Relaxed surfaces of AgCu2SbTe4 (I-42m)

Miller indices refer to the conventional cell with roughly a = 6.3 Å, c = 12.4 Å. A slab's termination, or an adsorbate's site, needn't be the most stable one. Unless it was free, the lattice is the bulk crystal's, which may come from another functional.

A (112) slab (3 Ag, 6 Cu, 3 Sb and 12 Te atoms), relaxed in r2SCAN+rVV10 with the first 8 atoms held:
24
Lattice="7.4832 0 0 0 8.7439 0 0 0 22.5031" pbc="T T F"
Te 0.976 2.156 10.748
Te 0.976 6.587 10.748
Te 5.033 0 11.012
Te 5.068 4.372 10.964
Ag 2.375 0 11.755
Cu 6.116 2.186 11.755
Sb 2.375 4.372 11.755
Cu 6.116 6.558 11.755
Te 3.553 2.201 7.232
Te 3.553 6.543 7.232
Te 0.149 0 7.387
Te 0.159 4.372 7.404
Sb 4.932 0 8.206
Cu 1.181 2.207 8.198
Ag 5.029 4.372 8.172
Cu 1.181 6.537 8.198
Te 5.914 2.097 14.302
Te 5.914 6.647 14.302
Te 2.227 0 14.553
Cu 3.475 2.119 14.739
Te 2.443 4.372 14.677
Ag 7.254 4.372 14.748
Cu 3.475 6.625 14.739
Sb 7.135 0 15.703

A (102) slab (5 Ag, 10 Cu, 5 Sb and 20 Te atoms), relaxed in r2SCAN+rVV10:
40
Lattice="6.1829 0 0 0 17.3334 0 0 0 23.3869" pbc="T T F"
Te 4.762 2.18 7.112
Sb 0.332 4.354 7.246
Te 4.647 10.579 7.285
Te 4.616 15.461 7.27
Te 4.549 6.331 7.45
Cu 5.898 0.138 8.005
Ag 5.534 13.062 7.983
Cu 5.744 8.45 8.066
Ag 3.283 2.165 9.406
Te 1.614 8.196 9.426
Cu 3.317 15.056 9.373
Te 1.752 17.119 9.396
Sb 3.048 10.658 9.51
Te 1.614 13.132 9.523
Cu 3.194 6.166 9.598
Te 1.518 4.264 9.802
Cu 0.04 12.889 11.509
Te 4.738 6.186 11.617
Te 4.626 14.873 11.57
Ag 0.064 8.512 11.693
Sb 0.092 17.178 11.693
Te 4.626 2.15 11.817
Te 4.738 10.837 11.77
Cu 0.04 4.135 11.878
Te 1.518 12.76 13.585
Cu 3.194 10.857 13.789
Te 1.614 3.891 13.864
Sb 3.048 6.366 13.877
Cu 3.317 1.968 14.014
Te 1.614 8.827 13.96
Ag 3.283 14.859 13.981
Te 1.752 17.238 13.991
Cu 5.744 8.574 15.321
Ag 5.534 3.961 15.404
Cu 5.898 16.885 15.382
Te 4.549 10.692 15.937
Te 4.616 1.562 16.117
Te 4.647 6.444 16.102
Sb 0.332 12.67 16.14
Te 4.762 14.843 16.274

A (110) slab (3 Ag, 6 Cu, 3 Sb and 12 Te atoms), relaxed in r2SCAN+rVV10 with the first 8 atoms held:
24
Lattice="7.4832 0 0 -2.3747 7.0964 0 0 0 25.3594" pbc="T T F"
Cu 3.742 0 11.601
Te 3.953 2.541 11.572
Cu -1.187 3.548 11.601
Te -0.976 6.09 11.631
Ag 0 0 13.787
Te -0.139 2.757 13.787
Sb 2.554 3.548 13.787
Te 2.45 6.353 13.787
Te 4.147 2.401 6.872
Te -1.084 6.168 7.261
Cu 3.377 0.319 7.909
Cu 5.877 3.793 7.909
Ag 2.87 3.321 9.074
Sb 7.429 0.039 9.459
Te 0.08 2.856 9.494
Te 2.426 6.115 9.494
Te 4.021 2.493 15.993
Cu -1.14 3.576 16.003
Te -1.062 6.151 15.991
Cu 1.356 7.043 16.003
Ag 2.167 3.827 17.496
Te -0.216 2.713 18.202
Te 2.467 6.441 18.202
Sb -2.285 7.032 18.384

A (114) slab (5 Ag, 10 Cu, 5 Sb and 20 Te atoms), relaxed in r2SCAN+rVV10 with the first 12 atoms held:
40
Lattice="8.7439 0 0 4.3719 10.6461 0 0 0 26.8702" pbc="T T F"
Ag 4.372 3.465 12.188
Sb 8.744 3.465 12.188
Te 8.744 6.267 12.339
Te 4.372 6.219 12.373
Te 6.528 9.537 13.267
Te 10.959 9.537 13.267
Cu 6.558 6.992 13.435
Cu 10.93 6.992 13.435
Ag 4.372 10.52 14.682
Sb 8.744 10.52 14.682
Te 4.372 2.676 14.834
Te 8.744 2.628 14.867
Te 8.744 3.338 6.868
Te 4.372 1.95 7.883
Te 6.53 5.733 8.151
Te 10.958 5.733 8.151
Cu 2.138 3.179 8.389
Cu 6.606 3.179 8.389
Ag 8.744 1.264 8.517
Te 8.744 10.223 9.472
Ag 8.744 6.324 9.63
Sb 4.372 6.81 9.583
Te 4.372 9.685 10.032
Te 2.203 2.416 10.84
Te 6.541 2.416 10.84
Cu 6.671 10.492 10.91
Cu 10.816 10.492 10.91
Te 6.419 5.941 15.758
Te 11.069 5.941 15.758
Cu 2.183 3.359 16.081
Cu 6.56 3.359 16.081
Ag 8.744 7.004 16.649
Te 4.372 9.554 17.301
Te 8.744 9.615 17.389
Sb 4.372 6.727 17.516
Cu 2.146 0.068 17.773
Cu 6.598 0.068 17.773
Sb 8.744 3.87 17.983
Te 2.317 2.436 18.491
Te 6.427 2.436 18.491

A (111) slab (5 Ag, 10 Cu, 5 Sb and 20 Te atoms), relaxed in r2SCAN+rVV10 with the first 16 atoms held:
40
Lattice="8.7439 0 0 -4.3719 12.9093 0 0 0 24.1282" pbc="T T F"
Te 2.156 5.574 10.174
Te 6.587 5.574 10.174
Ag 0 7.195 10.758
Sb 4.372 7.195 10.758
Te 4.372 2.372 11.314
Te 0 2.352 11.369
Cu 2.186 3.597 11.786
Cu 6.558 3.597 11.786
Te -2.216 11.288 12.231
Te 2.216 11.288 12.231
Ag 0 0 12.815
Sb 4.372 0 12.815
Te 0 8.086 13.37
Te 4.372 8.066 13.426
Cu -2.186 9.312 13.843
Cu 2.186 9.312 13.843
Te 4.372 3.792 6.968
Te 0 3.565 7.213
Cu 2.245 4.241 8.073
Cu 6.499 4.241 8.073
Te -2.117 12.689 8.162
Te 2.117 12.689 8.162
Ag 4.372 1.591 8.58
Sb 0 1.264 8.764
Te 4.372 9.513 9.204
Te 0 9.485 9.274
Cu -2.155 10.692 9.751
Cu 2.155 10.692 9.751
Te 2.073 4.156 14.283
Te 6.671 4.156 14.283
Ag 4.372 5.54 14.324
Sb 0 5.865 15.175
Cu 2.128 1.867 15.295
Cu 6.616 1.867 15.295
Te 0 0.605 15.523
Te 4.372 0.777 15.552
Ag 0 10.998 16.11
Te -2.298 9.557 16.371
Te 2.298 9.557 16.371
Sb 4.372 11.224 17.213

A (101) slab (6 Ag, 12 Cu, 6 Sb and 24 Te atoms), relaxed in r2SCAN+rVV10 with the first 24 atoms held:
48
Lattice="6.1829 0 0 0 13.6296 0 0 0 30.9303" pbc="T T F"
Cu 0 1.304 11.91
Cu 3.091 8.119 11.91
Te 1.567 6.237 12.71
Te 4.658 13.052 12.71
Ag 3.091 4.01 13.287
Ag 0 10.825 13.287
Te 1.567 1.783 13.865
Te 4.658 8.597 13.865
Cu 0 6.716 14.665
Cu 3.091 13.531 14.665
Te 4.616 4.854 15.428
Te 1.525 11.669 15.428
Sb 0 2.608 16.042
Sb 3.091 9.422 16.042
Te 4.616 0.361 16.657
Te 1.525 7.176 16.657
Cu 3.091 5.314 17.42
Cu 0 12.129 17.42
Te 1.567 3.433 18.22
Te 4.658 10.247 18.22
Ag 3.091 1.205 18.797
Ag 0 8.02 18.797
Te 4.658 5.793 19.375
Te 1.567 12.607 19.375
Te 2.428 3.568 7.018
Te 5.176 2.892 7.23
Ag 5.415 0.473 8.446
Te 4.457 11.545 8.422
Ag 2.857 5.482 8.863
Cu 3.463 2.654 9.186
Cu 5.63 9.73 9.704
Te 1.604 0.998 9.885
Te 4.518 7.43 9.88
Sb 0.311 5.435 10.324
Sb 2.944 12.253 10.598
Te 4.771 3.341 11.242
Te 1.465 9.881 11.154
Cu 0.104 4.03 20.207
Cu 3.161 10.809 20.215
Te 1.876 8.632 20.722
Te 4.689 2.142 20.855
Sb 6.174 13.456 21.572
Sb 3.46 6.54 21.816
Cu 0.009 9.727 21.812
Te 1.52 4.574 22.236
Cu 2.647 2.327 22.263
Te 4.464 11.353 22.328
Te 1.636 0.493 23.598

A (213) slab (5 Ag, 10 Cu, 5 Sb and 20 Te atoms), relaxed in r2SCAN+rVV10 with the first 14 atoms held:
40
Lattice="7.4832 0 0 2.5542 13.5873 0 0 0 25.6548" pbc="T T F"
Sb 4.929 7.514 11.034
Te 7.587 11.928 11.458
Cu 8.671 9.624 11.605
Te 0.976 0.491 11.767
Ag 4.929 11.734 12.175
Te 5.068 2.574 12.553
Cu 6.116 0.257 12.746
Te 0.976 4.769 12.924
Sb 2.375 2.367 13.317
Te 5.033 6.781 13.741
Cu 6.116 4.477 13.888
Te 8.459 8.932 14.05
Ag 2.375 6.587 14.459
Te 5.068 11.014 14.837
Te 6.17 11.252 7.099
Te 2.677 13.113 7.868
Te 3.517 1.703 8.444
Ag 7.096 9.291 8.545
Cu 4.14 11.224 8.601
Sb 7.527 12.976 8.823
Te 7.678 3.596 8.905
Cu 1.172 1.314 9.346
Te 3.605 5.7 9.443
Ag 5.15 3.423 9.895
Cu 1.333 5.21 10.433
Te 7.704 7.554 10.394
Te 3.511 9.95 10.623
Cu 6.144 8.665 15.073
Te 8.537 13.255 15.229
Cu 6.1 13.091 15.621
Sb 2.362 10.792 15.659
Te 2.521 1.704 16.147
Ag 7.33 1.743 16.275
Te 5.973 4.042 16.398
Cu 3.52 3.896 16.761
Te 2.334 6.009 17.194
Te 6.046 8.241 17.577
Cu 3.546 8.135 17.763
Sb 7.175 5.798 18.257
Te 2.203 10.165 18.262

A (103) slab (6 Ag, 12 Cu, 6 Sb and 24 Te atoms), relaxed in r2SCAN+rVV10 with the first 18 atoms held:
48
Lattice="6.1829 0 0 0 22.1718 0 0 0 24.5616" pbc="T T F"
Sb 3.091 9.241 10.587
Sb 0 20.326 10.587
Te 4.616 0.409 11.171
Te 1.525 11.495 11.171
Cu 0 2.404 11.434
Cu 3.091 13.49 11.434
Te 4.658 4.435 11.675
Te 1.567 15.521 11.675
Ag 0 6.654 12.281
Ag 3.091 17.74 12.281
Te 4.658 8.874 12.887
Te 1.567 19.96 12.887
Cu 0 10.904 13.128
Cu 3.091 21.99 13.128
Te 1.525 1.813 13.391
Te 4.616 12.899 13.391
Sb 3.091 4.068 13.974
Sb 0 15.154 13.974
Te 4.529 5.76 7.367
Te 2.166 15.821 7.959
Sb 4.981 3.224 8.238
Te 4.545 9.638 8.283
Te 1.577 20.363 8.328
Cu 5.83 7.494 8.663
Cu 2.622 18.111 8.832
Te 1.407 3.043 9.334
Ag 2.566 0.521 9.353
Te 4.344 14.393 9.354
Cu 3.281 4.92 9.505
Ag 5.557 11.881 9.472
Cu 0.206 15.973 9.586
Te 1.623 6.868 10.015
Te 4.812 17.94 10.093
Te 1.72 6.454 14.469
Te 4.714 17.526 14.547
Cu 3.297 8.421 14.975
Ag 2.465 12.513 15.089
Cu 0.189 19.474 15.057
Ag 5.658 1.702 15.208
Te 1.252 10.002 15.207
Te 4.498 21.351 15.228
Cu 5.713 6.283 15.729
Cu 2.738 16.901 15.899
Te 4.669 4.031 16.234
Te 1.454 14.757 16.279
Sb 1.89 21.171 16.324
Te 5.258 8.574 16.602
Te 1.437 18.634 17.194

A (105) slab (10 Ag, 20 Cu, 10 Sb and 40 Te atoms), relaxed in r2SCAN+rVV10 with the first 26 atoms held:
80
Lattice="12.3657 0 0 -3.0914 16.6075 0 0 0 25.8738" pbc="T T F"
Cu 0 11.963 11.241
Cu 6.183 11.963 11.241
Te 1.567 7.148 11.722
Te 7.749 7.148 11.722
Sb 0 2.221 11.806
Sb 6.183 2.221 11.806
Te -1.525 13.902 11.891
Te 4.658 13.902 11.891
Cu 3.091 9.086 12.372
Cu 9.274 9.086 12.372
Te 4.616 4.309 12.837
Te 10.799 4.309 12.837
Ag 0 15.951 12.937
Ag 6.183 15.951 12.937
Te 1.525 10.986 13.037
Te 7.708 10.986 13.037
Cu 0 6.209 13.502
Cu 6.183 6.209 13.502
Te 1.567 1.393 13.983
Te 7.749 1.393 13.983
Sb 3.091 13.074 14.067
Sb 9.274 13.074 14.067
Te 4.658 8.147 14.152
Te 10.841 8.147 14.152
Cu 3.091 3.331 14.633
Cu 9.274 3.331 14.633
Te 5.333 1.721 7.47
Te 10.337 2.672 7.679
Sb -0.961 13.618 7.911
Te -1.536 16.294 8.04
Te 4.101 16.271 8.133
Te 4.957 5.969 8.443
Te -1.17 6.329 8.362
Cu 6.203 3.81 8.53
Cu -0.257 4.046 8.842
Cu 9.185 0.847 9.043
Cu 3.348 1.235 9.009
Sb 6.588 8.071 9.338
Te 7.168 13.443 9.304
Sb 0.479 8.322 9.417
Te 1.396 13.195 9.367
Te 8.399 3.29 9.623
Ag 9.55 12.124 9.551
Cu -2.691 14.766 9.72
Te 1.844 3.194 9.896
Ag 2.168 10.617 10.024
Cu 3.14 15.009 10.134
Te 7.635 16.06 10.502
Ag 3.397 5.439 10.601
Ag 9.793 5.619 10.61
Te 4.796 9.927 10.555
Te -1.538 9.964 10.582
Te 4.586 0.141 10.944
Te 1.496 15.158 14.929
Te 7.852 5.304 15.322
Te 1.587 5.403 15.309
Ag 6.68 9.693 15.253
Ag 0.344 9.817 15.293
Te 7.628 15.861 15.38
Cu 6.212 0.308 15.743
Ag 5.172 4.744 15.821
Te -1.238 12.073 15.962
Cu 0.39 0.555 16.162
Te 5.323 12.038 16.244
Ag 0.342 3.2 16.304
Te 4.495 2.134 16.532
Sb 9.782 7.014 16.5
Sb 3.511 7.149 16.507
Te 10.297 1.887 16.557
Cu 0.246 14.043 16.845
Cu 6.074 14.486 16.843
Cu 9.013 11.255 17.018
Cu 3.134 11.475 17.335
Te 8.078 8.97 17.486
Te 1.922 9.308 17.454
Te 4.068 15.639 17.749
Te -1.535 15.608 17.812
Sb 2.14 1.674 17.977
Te 7.263 12.664 18.174
Te 2.228 13.554 18.389

A (312) slab (6 Ag, 12 Cu, 6 Sb and 24 Te atoms), relaxed in r2SCAN+rVV10 with the first 16 atoms held:
48
Lattice="7.4832 0 0 -2.7338 16.6701 0 0 0 24.2588" pbc="T T F"
Cu 1.187 1.874 10.922
Ag 2.375 6.042 10.922
Cu 3.562 10.209 10.922
Sb 4.749 14.377 10.922
Te -0.284 6.675 11.312
Te 2.057 15.051 11.337
Te 1.219 11.082 11.425
Te 6.327 2.716 11.475
Ag 4.929 0.728 12.783
Cu 6.116 4.895 12.783
Sb -0.18 9.063 12.783
Cu 1.008 13.23 12.783
Te 2.271 1.361 13.173
Te 4.611 9.737 13.198
Te 3.773 5.768 13.286
Te -1.335 14.072 13.337
Te 1.268 13.779 7.157
Sb 1.983 7.518 7.507
Te 4.612 0.861 7.574
Te 6.17 5.092 7.569
Te -0.167 9.198 7.644
Ag 3.594 15.428 8.208
Cu 3.096 12.757 8.35
Ag 0.532 11.677 8.77
Cu 0.733 5.741 8.889
Cu 6.182 7.296 8.964
Cu 0.987 15.548 9.045
Sb 4.912 3.127 9.088
Te 2.163 3.639 9.378
Te -1.428 16.367 9.452
Te 3.795 8.093 9.563
Te 4.996 11.894 9.61
Sb 2.413 3.774 14.649
Cu -1.534 16.249 14.642
Cu 3.614 7.856 14.76
Ag 5.151 11.89 14.834
Te 2.446 12.895 14.88
Te -0.195 4.642 15.067
Te 6.251 0.482 15.229
Te 1.181 8.955 15.266
Cu 0.599 11.4 15.745
Ag -0.832 7.244 15.926
Cu 5.771 2.842 15.965
Sb 2.378 14.999 16.721
Te -0.466 15.345 16.814
Te 3.933 4.084 17.126
Te 4.279 6.901 17.096
Te -1.054 12.597 17.165
